Relaxed structures from a DFT study of an adlayer of Cp on Si-terminated NbSi2(10-12)

They can include metastable forms and reference structures, such as a clean host or a free molecule. Learned potentials proposed many of the starting structures, and made any amorphous part.

A slab (C15H15Nb27Si60), relaxed in rev-vdW-DF2 with the first 45 atoms held:
117
Lattice="14.3393 0 0 -4.658 10.7008 0 0 0 25" pbc="T T F"
Si 10.837 1.617 6
Si 6.56 2.243 6.037
Si -0.275 5.184 6
Si 9.787 5.81 6.037
Si 2.952 8.751 6
Si -1.325 9.377 6.037
Si 13.782 0.504 6.487
Si 2.67 4.071 6.487
Si 5.897 7.638 6.487
Nb 8.364 0.541 6.881
Si 4.105 1.081 6.863
Nb 11.592 4.108 6.881
Si 7.332 4.648 6.863
Nb 0.479 7.674 6.881
Si 10.559 8.215 6.863
Nb 0.284 2.986 7.313
Nb 3.511 6.553 7.313
Nb 6.738 10.12 7.313
Nb 1.702 0.082 7.744
Nb 4.929 3.648 7.744
Nb 8.156 7.215 7.744
Si 9.119 3.031 7.763
Si -1.993 6.598 7.763
Si 1.234 10.165 7.763
Si 12.238 1.901 8.138
Si 1.126 5.468 8.138
Si 4.353 9.035 8.138
Si 6.803 2.023 8.588
Si 2.526 2.649 8.626
Si 10.03 5.59 8.588
Si 5.753 6.216 8.626
Si -1.082 9.157 8.588
Si 8.981 9.783 8.626
Si 9.748 0.911 9.076
Si -1.364 4.478 9.076
Si 1.863 8.045 9.076
Nb 4.331 0.947 9.47
Si 0.071 1.487 9.451
Nb 7.558 4.514 9.47
Si 3.298 5.054 9.451
Nb 10.785 8.081 9.47
Si 6.525 8.621 9.451
Nb 10.589 3.393 9.901
Nb -0.523 6.96 9.901
Nb 2.704 10.526 9.901
Nb 12.009 0.489 10.304
Si 5.085 3.431 10.312
Nb 0.891 4.074 10.323
Si 8.317 7 10.332
Si -2.81 10.563 10.307
Nb 4.129 7.657 10.393
Si 8.229 2.278 10.73
Si 11.453 5.873 10.708
Si 0.311 9.436 10.704
Si 6.003 5.964 11.141
Si 2.747 2.429 11.179
Si 12.831 3.065 11.171
Si 1.769 6.712 11.235
Si 4.967 10.269 11.194
Si 9.17 9.557 11.297
Si 5.746 1.36 11.674
Si 8.958 4.924 11.666
Si -2.216 8.466 11.758
Nb 0.294 1.382 12.008
Nb 3.536 4.923 12.025
Nb 6.77 8.506 12.005
Si 2.462 9.05 12.113
Si 10.433 1.913 12.213
Si -0.645 5.41 12.214
Nb 3.352 0.228 12.358
Nb 6.585 3.776 12.39
Nb 9.748 7.339 12.477
Nb 11.202 4.442 12.838
Si 12.231 0.198 12.947
Si 1.275 3.593 12.936
Nb 0.047 8.034 12.93
Nb 7.963 0.874 12.955
Si 4.795 6.954 13.112
Si 4.171 2.622 13.189
Si 7.309 6.183 13.227
Si -3.624 9.889 13.224
Si 4.621 9.299 13.389
Si 1.538 5.844 13.525
Si -2.204 6.772 13.515
Si 0.954 10.473 13.487
Si 12.793 2.562 13.557
Si 8.903 3.313 13.634
H 9.748 7.127 15.014
H 2.048 8.509 15.089
C -3.917 9.312 15.138
C 1.333 7.7 15.235
C 9.47 8.175 15.17
H 9.891 1.054 15.321
C 8.966 1.624 15.389
C 1.748 6.278 15.432
H -2.872 9.121 15.426
C 7.679 1.1 15.632
C 8.916 3.087 15.639
H 2.78 6.053 15.722
C 0.007 7.817 15.681
C 8.284 8.624 15.71
H 7.466 0.044 15.771
H 7.375 8.034 15.825
H -0.539 8.754 15.775
C 9.704 10.417 15.769
H 0.428 0.72 15.89
C 6.823 2.185 16.041
C 7.554 3.348 16.089
H 9.779 3.604 16.062
C 0.62 5.651 16.129
C 8.424 10.003 16.068
H 5.758 2.092 16.247
C -0.405 6.551 16.24
H 7.167 4.339 16.322
H 0.587 4.6 16.412
H 7.639 10.623 16.501
H -1.396 6.345 16.643

A slab (C15H15Nb27Si60), relaxed in rev-vdW-DF2 with the first 45 atoms held:
117
Lattice="14.3393 0 0 -4.658 10.7008 0 0 0 25" pbc="T T F"
Si 10.837 1.617 6
Si 6.56 2.243 6.037
Si -0.275 5.184 6
Si 9.787 5.81 6.037
Si 2.952 8.751 6
Si -1.325 9.377 6.037
Si 13.782 0.504 6.487
Si 2.67 4.071 6.487
Si 5.897 7.638 6.487
Nb 8.364 0.541 6.881
Si 4.105 1.081 6.863
Nb 11.592 4.108 6.881
Si 7.332 4.648 6.863
Nb 0.479 7.674 6.881
Si 10.559 8.215 6.863
Nb 0.284 2.986 7.313
Nb 3.511 6.553 7.313
Nb 6.738 10.12 7.313
Nb 1.702 0.082 7.744
Nb 4.929 3.648 7.744
Nb 8.156 7.215 7.744
Si 9.119 3.031 7.763
Si -1.993 6.598 7.763
Si 1.234 10.165 7.763
Si 12.238 1.901 8.138
Si 1.126 5.468 8.138
Si 4.353 9.035 8.138
Si 6.803 2.023 8.588
Si 2.526 2.649 8.626
Si 10.03 5.59 8.588
Si 5.753 6.216 8.626
Si -1.082 9.157 8.588
Si 8.981 9.783 8.626
Si 9.748 0.911 9.076
Si -1.364 4.478 9.076
Si 1.863 8.045 9.076
Nb 4.331 0.947 9.47
Si 0.071 1.487 9.451
Nb 7.558 4.514 9.47
Si 3.298 5.054 9.451
Nb 10.785 8.081 9.47
Si 6.525 8.621 9.451
Nb 10.589 3.393 9.901
Nb -0.523 6.96 9.901
Nb 2.704 10.526 9.901
Nb 12.004 0.507 10.347
Si 5.067 3.423 10.31
Nb 0.892 4.074 10.347
Si 8.294 6.99 10.31
Nb 4.119 7.641 10.347
Si -2.818 10.557 10.31
Si 8.2 2.31 10.723
Si 11.427 5.877 10.723
Si 0.314 9.444 10.723
Si 2.771 2.412 11.157
Si 12.878 3.148 11.249
Si 5.998 5.979 11.157
Si 1.766 6.715 11.249
Si 9.225 9.546 11.156
Si 4.993 10.282 11.248
Si 5.7 1.357 11.677
Si 8.927 4.924 11.677
Si -2.185 8.491 11.677
Nb 0.303 1.349 12.014
Nb 3.53 4.916 12.014
Nb 6.757 8.483 12.014
Si 10.38 1.921 12.159
Si -0.732 5.488 12.16
Si 2.495 9.055 12.16
Nb 3.311 0.225 12.392
Nb 6.538 3.792 12.392
Nb 9.765 7.359 12.392
Nb 7.928 0.906 12.938
Nb 11.155 4.473 12.938
Nb 0.043 8.04 12.938
Si 1.418 3.485 12.987
Si 4.643 7.052 12.987
Si 7.874 10.617 12.987
Si 4.132 2.619 13.233
Si 7.36 6.186 13.233
Si -3.753 9.753 13.234
Si 12.562 2.2 13.495
Si 8.813 3.389 13.534
Si 1.451 5.768 13.495
Si -2.299 6.956 13.534
Si 4.679 9.336 13.495
Si 0.928 10.523 13.534
H 9.952 1.36 14.897
H -1.159 4.923 14.896
H 2.07 8.49 14.896
C 9.256 0.563 15.142
C 12.483 4.128 15.142
C 1.372 7.695 15.142
C 12.928 2.728 15.393
C 1.816 6.295 15.394
C 5.046 9.865 15.392
H -0.347 2.512 15.546
H 2.879 6.078 15.548
H 6.111 9.651 15.544
C 8 0.72 15.747
C 11.227 4.287 15.746
C 0.115 7.855 15.745
H 7.438 1.65 15.81
H 10.668 5.22 15.809
H -0.444 8.788 15.807
C 11.919 2.168 16.283
C 0.805 5.736 16.283
C 4.039 9.303 16.283
C 10.904 3.078 16.453
C -0.209 6.646 16.452
C 3.022 10.21 16.454
H 11.942 1.151 16.672
H 0.827 4.718 16.672
H 4.065 8.285 16.671
H 9.98 2.908 17.003
H -1.134 6.476 17.001
H 2.099 10.037 17.005

A slab (C15H15Nb27Si60), relaxed in rev-vdW-DF2 with the first 45 atoms held:
117
Lattice="14.3393 0 0 -4.658 10.7008 0 0 0 25" pbc="T T F"
Si 10.837 1.617 6
Si 6.56 2.243 6.037
Si -0.275 5.184 6
Si 9.787 5.81 6.037
Si 2.952 8.751 6
Si -1.325 9.377 6.037
Si 13.782 0.504 6.487
Si 2.67 4.071 6.487
Si 5.897 7.638 6.487
Nb 8.364 0.541 6.881
Si 4.105 1.081 6.863
Nb 11.592 4.108 6.881
Si 7.332 4.648 6.863
Nb 0.479 7.674 6.881
Si 10.559 8.215 6.863
Nb 0.284 2.986 7.313
Nb 3.511 6.553 7.313
Nb 6.738 10.12 7.313
Nb 1.702 0.082 7.744
Nb 4.929 3.648 7.744
Nb 8.156 7.215 7.744
Si 9.119 3.031 7.763
Si -1.993 6.598 7.763
Si 1.234 10.165 7.763
Si 12.238 1.901 8.138
Si 1.126 5.468 8.138
Si 4.353 9.035 8.138
Si 6.803 2.023 8.588
Si 2.526 2.649 8.626
Si 10.03 5.59 8.588
Si 5.753 6.216 8.626
Si -1.082 9.157 8.588
Si 8.981 9.783 8.626
Si 9.748 0.911 9.076
Si -1.364 4.478 9.076
Si 1.863 8.045 9.076
Nb 4.331 0.947 9.47
Si 0.071 1.487 9.451
Nb 7.558 4.514 9.47
Si 3.298 5.054 9.451
Nb 10.785 8.081 9.47
Si 6.525 8.621 9.451
Nb 10.589 3.393 9.901
Nb -0.523 6.96 9.901
Nb 2.704 10.526 9.901
Nb 12.003 0.508 10.323
Si 5.09 3.433 10.331
Si 8.303 6.997 10.307
Nb 4.124 7.623 10.304
Si -2.799 10.566 10.312
Nb 0.9 4.086 10.382
Si 8.226 2.306 10.708
Si 11.427 5.869 10.706
Si 0.344 9.412 10.731
Si 2.772 2.4 11.145
Si 12.88 3.145 11.233
Si 1.736 6.697 11.195
Si 9.201 9.563 11.18
Si 4.945 10.198 11.17
Si 5.943 5.992 11.298
Si 5.729 1.361 11.669
Si -2.138 8.495 11.674
Si 8.899 4.899 11.757
Nb 0.31 1.359 12.024
Nb 3.542 4.942 12.006
Nb 6.749 8.517 12.009
Si -0.75 5.482 12.12
Si 10.469 1.844 12.216
Si 2.548 9.047 12.215
Nb 3.358 0.211 12.39
Nb 9.809 7.362 12.357
Nb 6.523 3.775 12.474
Nb 7.976 0.877 12.838
Si 12.383 0.031 12.935
Nb 11.163 4.466 12.93
Si 4.345 7.336 12.946
Nb 0.08 8.009 12.958
Si 1.535 3.421 13.095
Si 4.074 2.62 13.226
Si 7.492 6.323 13.222
Si -3.714 9.758 13.188
Si 1.419 5.767 13.416
Si 12.656 2.281 13.527
Si 8.908 3.206 13.516
Si -2.269 6.903 13.484
Si 4.91 9.699 13.558
Si 1.018 10.451 13.632
H 6.503 3.574 15.014
H -1.179 4.943 15.095
C 7.208 5.75 15.138
C 12.446 4.133 15.238
C 6.241 4.626 15.175
H 1.989 8.214 15.347
C 12.863 2.711 15.435
H 8.253 5.546 15.417
C 1.063 8.784 15.403
C -0.225 8.26 15.636
C 1.01 10.248 15.638
H -0.443 2.487 15.725
C 11.12 4.246 15.682
C 5.062 5.092 15.716
H 4.145 4.515 15.832
H 10.573 5.183 15.777
C 6.507 6.866 15.769
H -0.44 7.205 15.781
H 6.928 7.864 15.887
C -1.087 9.348 16.026
H 6.526 0.07 16.065
C 11.736 2.081 16.13
C 5.223 6.47 16.072
C -0.357 10.513 16.07
C 10.709 2.979 16.24
H -2.154 9.255 16.224
H 3.911 0.805 16.289
H 11.704 1.03 16.412
H 4.447 7.101 16.506
H 9.718 2.771 16.641

A slab (C15H15Nb27Si60), relaxed in rev-vdW-DF2 with the first 45 atoms held:
117
Lattice="14.3393 0 0 -4.658 10.7008 0 0 0 25" pbc="T T F"
Si 10.837 1.617 6
Si 6.56 2.243 6.037
Si -0.275 5.184 6
Si 9.787 5.81 6.037
Si 2.952 8.751 6
Si -1.325 9.377 6.037
Si 13.782 0.504 6.487
Si 2.67 4.071 6.487
Si 5.897 7.638 6.487
Nb 8.364 0.541 6.881
Si 4.105 1.081 6.863
Nb 11.592 4.108 6.881
Si 7.332 4.648 6.863
Nb 0.479 7.674 6.881
Si 10.559 8.215 6.863
Nb 0.284 2.986 7.313
Nb 3.511 6.553 7.313
Nb 6.738 10.12 7.313
Nb 1.702 0.082 7.744
Nb 4.929 3.648 7.744
Nb 8.156 7.215 7.744
Si 9.119 3.031 7.763
Si -1.993 6.598 7.763
Si 1.234 10.165 7.763
Si 12.238 1.901 8.138
Si 1.126 5.468 8.138
Si 4.353 9.035 8.138
Si 6.803 2.023 8.588
Si 2.526 2.649 8.626
Si 10.03 5.59 8.588
Si 5.753 6.216 8.626
Si -1.082 9.157 8.588
Si 8.981 9.783 8.626
Si 9.748 0.911 9.076
Si -1.364 4.478 9.076
Si 1.863 8.045 9.076
Nb 4.331 0.947 9.47
Si 0.071 1.487 9.451
Nb 7.558 4.514 9.47
Si 3.298 5.054 9.451
Nb 10.785 8.081 9.47
Si 6.525 8.621 9.451
Nb 10.589 3.393 9.901
Nb -0.523 6.96 9.901
Nb 2.704 10.526 9.901
Nb 12.003 0.5 10.319
Si 5.079 3.429 10.325
Nb 0.889 4.081 10.334
Si 8.307 7.002 10.306
Nb 4.123 7.628 10.305
Si -2.806 10.564 10.307
Si 8.214 2.309 10.714
Si 11.446 5.871 10.713
Si 0.336 9.44 10.718
Si 2.738 2.417 11.185
Si 12.865 3.134 11.204
Si 1.746 6.703 11.211
Si 9.212 9.558 11.184
Si 4.95 10.203 11.176
Si 5.93 5.983 11.281
Si 5.715 1.354 11.669
Si 8.91 4.908 11.747
Si -2.157 8.492 11.678
Nb 0.303 1.354 12.022
Nb 3.516 4.942 12.025
Nb 6.749 8.511 12.005
Si 10.489 1.838 12.201
Si -0.676 5.457 12.223
Si 2.557 9.04 12.179
Nb 3.339 0.222 12.384
Nb 6.538 3.768 12.433
Nb 9.811 7.359 12.361
Si 12.412 0.006 12.934
Nb 7.96 0.856 12.865
Si 1.243 3.625 12.948
Nb 11.173 4.46 12.926
Si 4.386 7.32 12.942
Nb 0.073 8.052 12.941
Si 4.113 2.623 13.196
Si 7.472 6.308 13.205
Si -3.705 9.751 13.211
Si 12.658 2.273 13.513
Si 8.914 3.19 13.47
Si 1.551 5.881 13.546
Si -2.258 6.927 13.521
Si 4.872 9.666 13.561
Si 0.993 10.525 13.551
H 6.591 3.538 15.045
H 2.115 8.588 15.035
C 7.261 5.731 15.118
C 12.261 4.027 15.247
H -1.4 4.873 15.193
C 1.393 7.793 15.221
C 6.334 4.581 15.257
H 8.324 5.551 15.342
C 12.737 2.619 15.434
C 1.793 6.372 15.452
C 10.914 4.073 15.645
H 2.835 6.145 15.693
C 0.095 7.951 15.728
H -0.578 2.439 15.783
H 10.343 4.991 15.773
C 6.594 6.833 15.814
H -0.447 8.893 15.794
C 5.209 5.012 15.919
H 6.999 7.841 15.892
C 11.608 1.925 16.065
H 4.339 4.396 16.146
C 10.54 2.774 16.161
C 0.708 5.801 16.247
H 11.611 0.867 16.324
C 5.367 6.4 16.256
C -0.299 6.724 16.372
H 9.548 2.511 16.525
H 0.688 4.77 16.598
H 4.635 7.011 16.785
H -1.261 6.563 16.856

A slab (C20H20Nb27Si60), relaxed in rev-vdW-DF2 with the first 45 atoms held:
127
Lattice="14.3393 0 0 -4.658 10.7008 0 0 0 25" pbc="T T F"
Si 10.837 1.617 6
Si 6.56 2.243 6.037
Si -0.275 5.184 6
Si 9.787 5.81 6.037
Si 2.952 8.751 6
Si -1.325 9.377 6.037
Si 13.782 0.504 6.487
Si 2.67 4.071 6.487
Si 5.897 7.638 6.487
Nb 8.364 0.541 6.881
Si 4.105 1.081 6.863
Nb 11.592 4.108 6.881
Si 7.332 4.648 6.863
Nb 0.479 7.674 6.881
Si 10.559 8.215 6.863
Nb 0.284 2.986 7.313
Nb 3.511 6.553 7.313
Nb 6.738 10.12 7.313
Nb 1.702 0.082 7.744
Nb 4.929 3.648 7.744
Nb 8.156 7.215 7.744
Si 9.119 3.031 7.763
Si -1.993 6.598 7.763
Si 1.234 10.165 7.763
Si 12.238 1.901 8.138
Si 1.126 5.468 8.138
Si 4.353 9.035 8.138
Si 6.803 2.023 8.588
Si 2.526 2.649 8.626
Si 10.03 5.59 8.588
Si 5.753 6.216 8.626
Si -1.082 9.157 8.588
Si 8.981 9.783 8.626
Si 9.748 0.911 9.076
Si -1.364 4.478 9.076
Si 1.863 8.045 9.076
Nb 4.331 0.947 9.47
Si 0.071 1.487 9.451
Nb 7.558 4.514 9.47
Si 3.298 5.054 9.451
Nb 10.785 8.081 9.47
Si 6.525 8.621 9.451
Nb 10.589 3.393 9.901
Nb -0.523 6.96 9.901
Nb 2.704 10.526 9.901
Nb 12.011 0.498 10.307
Si 5.091 3.449 10.299
Nb 0.896 4.074 10.328
Si 8.313 6.987 10.322
Nb 4.113 7.627 10.3
Si -2.795 10.572 10.297
Si 8.229 2.288 10.696
Si 11.437 5.879 10.738
Si 0.343 9.431 10.704
Si 12.839 3.068 11.132
Si 2.745 2.436 11.227
Si 5.961 6.002 11.196
Si 1.743 6.696 11.191
Si 4.95 10.196 11.178
Si 9.144 9.56 11.295
Si 5.698 1.36 11.701
Si -2.194 8.483 11.717
Si 8.966 4.908 11.772
Nb 0.317 1.38 11.999
Nb 3.544 4.964 12
Nb 6.748 8.507 12.029
Si 10.433 1.912 12.245
Si -0.599 5.397 12.235
Si 2.565 9.02 12.172
Nb 3.357 0.212 12.342
Nb 6.592 3.78 12.343
Nb 9.773 7.346 12.413
Nb 7.94 0.845 12.822
Nb 11.239 4.424 12.939
Si 4.415 7.313 12.947
Nb 0.061 8.038 12.918
Si 12.196 0.199 12.953
Si 1.284 3.626 12.953
Si 4.238 2.736 13.246
Si 7.283 6.191 13.211
Si -3.637 9.874 13.193
Si -2.17 6.807 13.447
Si 12.86 2.535 13.469
Si 1.605 5.902 13.536
Si 1.019 10.448 13.516
Si 8.803 3.182 13.613
Si 4.857 9.658 13.569
H 9.784 7.138 14.798
C 9.476 8.146 15.099
C -3.971 9.329 15.099
H 5.231 1.868 15.223
C 4.262 2.408 15.198
C 1.256 7.755 15.241
H 1.965 8.579 15.169
H 2.869 0.618 15.426
C 10.349 4.506 15.422
H 10.299 5.589 15.439
C 1.685 6.335 15.443
H -2.929 9.159 15.418
C 9.155 3.629 15.529
C -0.085 7.852 15.648
C 8.299 8.473 15.726
C 3.129 1.626 15.751
C 11.463 3.763 15.828
H 4.975 4.472 15.838
H 2.705 6.131 15.787
H 7.432 7.823 15.839
H -0.633 8.787 15.754
C 9.605 10.354 15.82
H 8.211 4.052 15.892
H 12.47 4.156 15.945
H 0.275 0.671 15.985
C 4.259 3.664 15.985
C 9.659 2.379 16.097
C 0.545 5.692 16.111
C 11.024 2.456 16.229
C -0.491 6.58 16.202
C 8.381 9.835 16.168
H 9.042 1.501 16.287
H 0.531 4.64 16.393
H 11.682 1.655 16.558
H -1.485 6.372 16.599
C 2.515 2.364 16.72
H 7.582 10.357 16.691
C 3.223 3.623 16.871
H 1.651 2.062 17.312
H 2.962 4.398 17.591

A slab (C20H20Nb27Si60), relaxed in rev-vdW-DF2 with the first 45 atoms held:
127
Lattice="14.3393 0 0 -4.658 10.7008 0 0 0 25" pbc="T T F"
Si 10.837 1.617 6
Si 6.56 2.243 6.037
Si -0.275 5.184 6
Si 9.787 5.81 6.037
Si 2.952 8.751 6
Si -1.325 9.377 6.037
Si 13.782 0.504 6.487
Si 2.67 4.071 6.487
Si 5.897 7.638 6.487
Nb 8.364 0.541 6.881
Si 4.105 1.081 6.863
Nb 11.592 4.108 6.881
Si 7.332 4.648 6.863
Nb 0.479 7.674 6.881
Si 10.559 8.215 6.863
Nb 0.284 2.986 7.313
Nb 3.511 6.553 7.313
Nb 6.738 10.12 7.313
Nb 1.702 0.082 7.744
Nb 4.929 3.648 7.744
Nb 8.156 7.215 7.744
Si 9.119 3.031 7.763
Si -1.993 6.598 7.763
Si 1.234 10.165 7.763
Si 12.238 1.901 8.138
Si 1.126 5.468 8.138
Si 4.353 9.035 8.138
Si 6.803 2.023 8.588
Si 2.526 2.649 8.626
Si 10.03 5.59 8.588
Si 5.753 6.216 8.626
Si -1.082 9.157 8.588
Si 8.981 9.783 8.626
Si 9.748 0.911 9.076
Si -1.364 4.478 9.076
Si 1.863 8.045 9.076
Nb 4.331 0.947 9.47
Si 0.071 1.487 9.451
Nb 7.558 4.514 9.47
Si 3.298 5.054 9.451
Nb 10.785 8.081 9.47
Si 6.525 8.621 9.451
Nb 10.589 3.393 9.901
Nb -0.523 6.96 9.901
Nb 2.704 10.526 9.901
Nb 12.002 0.49 10.295
Si 5.096 3.436 10.329
Nb 0.889 4.07 10.31
Si 8.306 7.005 10.302
Nb 4.121 7.647 10.319
Si -2.798 10.579 10.303
Si 8.225 2.305 10.733
Si 11.455 5.857 10.703
Si 0.336 9.434 10.709
Si 2.741 2.42 11.185
Si 12.832 3.069 11.169
Si 1.74 6.689 11.186
Si 4.97 10.259 11.186
Si 5.94 5.995 11.307
Si 9.163 9.572 11.27
Si 5.739 1.357 11.696
Si 8.925 4.899 11.702
Si -2.174 8.476 11.735
Nb 0.299 1.377 12.005
Nb 3.508 4.921 12.018
Nb 6.766 8.533 11.99
Si 10.477 1.881 12.164
Si -0.641 5.431 12.224
Si 2.546 9.026 12.229
Nb 9.815 7.332 12.337
Nb 3.361 0.214 12.35
Nb 6.555 3.777 12.456
Si 12.317 0.193 12.939
Nb 7.989 0.878 12.947
Si 1.231 3.615 12.919
Nb 11.188 4.433 12.868
Si 4.323 7.28 12.904
Nb 0.067 8.026 12.929
Si 4.128 2.606 13.198
Si 7.497 6.322 13.229
Si -3.671 9.854 13.241
Si 8.923 3.304 13.518
Si 1.562 5.869 13.527
Si -2.25 6.808 13.504
Si 0.976 10.491 13.531
Si 12.813 2.579 13.561
Si 4.902 9.494 13.561
H 4.951 5.143 14.716
H 10.092 1.389 15.044
C 5.968 5.02 15.071
C 9.394 0.574 15.241
C 6.959 6.118 15.171
H 1.809 8.449 15.216
C -3.82 9.731 15.235
C 1.129 7.604 15.269
H 6.597 7.127 15.408
C 1.608 6.196 15.454
H 8.482 8.745 15.452
H -3.176 8.863 15.453
C 5.169 9.868 15.493
H 2.272 0.757 15.639
C 8.079 0.698 15.722
C 6.497 3.902 15.689
C -0.222 7.648 15.651
C 9.103 9.616 15.654
H 6.214 9.655 15.735
C 1.272 0.345 15.77
H 7.518 1.624 15.772
H 5.982 2.946 15.779
H 2.624 6.022 15.831
H -0.804 8.561 15.77
C 8.053 5.563 15.963
C 0.472 5.496 16.064
C 7.785 4.243 16.239
H 8.964 6.102 16.222
C -0.598 6.343 16.153
C 13.397 0.068 16.293
H 0.474 4.436 16.316
C 4.082 9.271 16.263
C 0.201 0.956 16.356
C 3.05 10.169 16.366
H -1.594 6.075 16.505
H 4.082 8.242 16.621
H 12.411 0.301 16.696
H 0.193 1.951 16.8
H 8.442 3.561 16.778
H 2.084 9.988 16.837

A slab (C20H20Nb27Si60), relaxed in rev-vdW-DF2 with the first 45 atoms held:
127
Lattice="14.3393 0 0 -4.658 10.7008 0 0 0 25" pbc="T T F"
Si 10.837 1.617 6
Si 6.56 2.243 6.037
Si -0.275 5.184 6
Si 9.787 5.81 6.037
Si 2.952 8.751 6
Si -1.325 9.377 6.037
Si 13.782 0.504 6.487
Si 2.67 4.071 6.487
Si 5.897 7.638 6.487
Nb 8.364 0.541 6.881
Si 4.105 1.081 6.863
Nb 11.592 4.108 6.881
Si 7.332 4.648 6.863
Nb 0.479 7.674 6.881
Si 10.559 8.215 6.863
Nb 0.284 2.986 7.313
Nb 3.511 6.553 7.313
Nb 6.738 10.12 7.313
Nb 1.702 0.082 7.744
Nb 4.929 3.648 7.744
Nb 8.156 7.215 7.744
Si 9.119 3.031 7.763
Si -1.993 6.598 7.763
Si 1.234 10.165 7.763
Si 12.238 1.901 8.138
Si 1.126 5.468 8.138
Si 4.353 9.035 8.138
Si 6.803 2.023 8.588
Si 2.526 2.649 8.626
Si 10.03 5.59 8.588
Si 5.753 6.216 8.626
Si -1.082 9.157 8.588
Si 8.981 9.783 8.626
Si 9.748 0.911 9.076
Si -1.364 4.478 9.076
Si 1.863 8.045 9.076
Nb 4.331 0.947 9.47
Si 0.071 1.487 9.451
Nb 7.558 4.514 9.47
Si 3.298 5.054 9.451
Nb 10.785 8.081 9.47
Si 6.525 8.621 9.451
Nb 10.589 3.393 9.901
Nb -0.523 6.96 9.901
Nb 2.704 10.526 9.901
Nb 12.009 0.493 10.306
Si 5.091 3.445 10.303
Nb 0.896 4.074 10.316
Si 8.313 6.984 10.319
Nb 4.115 7.624 10.298
Si -2.786 10.581 10.31
Si 8.227 2.287 10.696
Si 11.435 5.878 10.728
Si 0.339 9.432 10.714
Si 12.836 3.064 11.126
Si 5.967 6.001 11.211
Si 1.74 6.694 11.184
Si 4.951 10.19 11.175
Si 2.738 2.441 11.262
Si 9.148 9.563 11.306
Si 5.706 1.342 11.681
Si -2.191 8.493 11.731
Si 8.957 4.903 11.772
Nb 0.311 1.377 11.998
Nb 3.546 4.968 11.987
Nb 6.753 8.502 12.031
Si 10.434 1.903 12.231
Si -0.596 5.393 12.218
Si 2.558 9.018 12.172
Nb 3.359 0.215 12.386
Nb 6.587 3.776 12.359
Nb 9.785 7.333 12.4
Nb 7.937 0.838 12.819
Si 1.214 3.672 12.916
Nb 11.233 4.419 12.918
Si 4.403 7.319 12.937
Nb 0.076 8.026 12.926
Si 12.195 0.188 12.953
Si 4.243 2.736 13.243
Si 7.318 6.207 13.222
Si -3.657 9.868 13.228
Si -2.16 6.795 13.427
Si 12.836 2.52 13.46
Si 1.652 5.924 13.547
Si 1.007 10.48 13.531
Si 8.808 3.16 13.599
Si 4.864 9.657 13.566
H 2.031 8.557 15.131
C 3.803 2.731 15.215
H 10.009 5.601 15.209
C 1.328 7.73 15.23
C -3.941 9.542 15.207
H 1.942 1.437 15.279
H 3.328 3.719 15.289
C 10.192 4.542 15.355
C 9.098 3.557 15.529
C 1.766 6.316 15.471
H 10.731 7.318 15.471
C 10.013 8.133 15.458
H 13.835 0.699 15.631
C 2.98 1.558 15.578
C -0.017 7.827 15.629
H -2.959 9.858 15.587
C 9.229 10.313 15.645
H -0.577 8.757 15.695
C 11.386 3.937 15.762
H 12.356 4.423 15.825
H 2.791 6.135 15.818
C 5.07 2.538 15.93
H 5.904 3.237 15.889
H 8.127 3.901 15.902
C 8.713 8.1 15.907
C 8.227 9.447 16.013
C 9.736 2.387 16.131
C 11.085 2.609 16.235
C 0.633 5.687 16.161
C -0.41 6.571 16.224
H 8.143 7.205 16.157
H 7.219 9.726 16.322
C 3.735 0.735 16.377
H 9.213 1.463 16.377
H 0.622 4.647 16.488
C 5.032 1.332 16.581
H 11.823 1.892 16.595
H -1.399 6.372 16.638
H -1.243 10.491 16.817
H 5.842 0.888 17.158
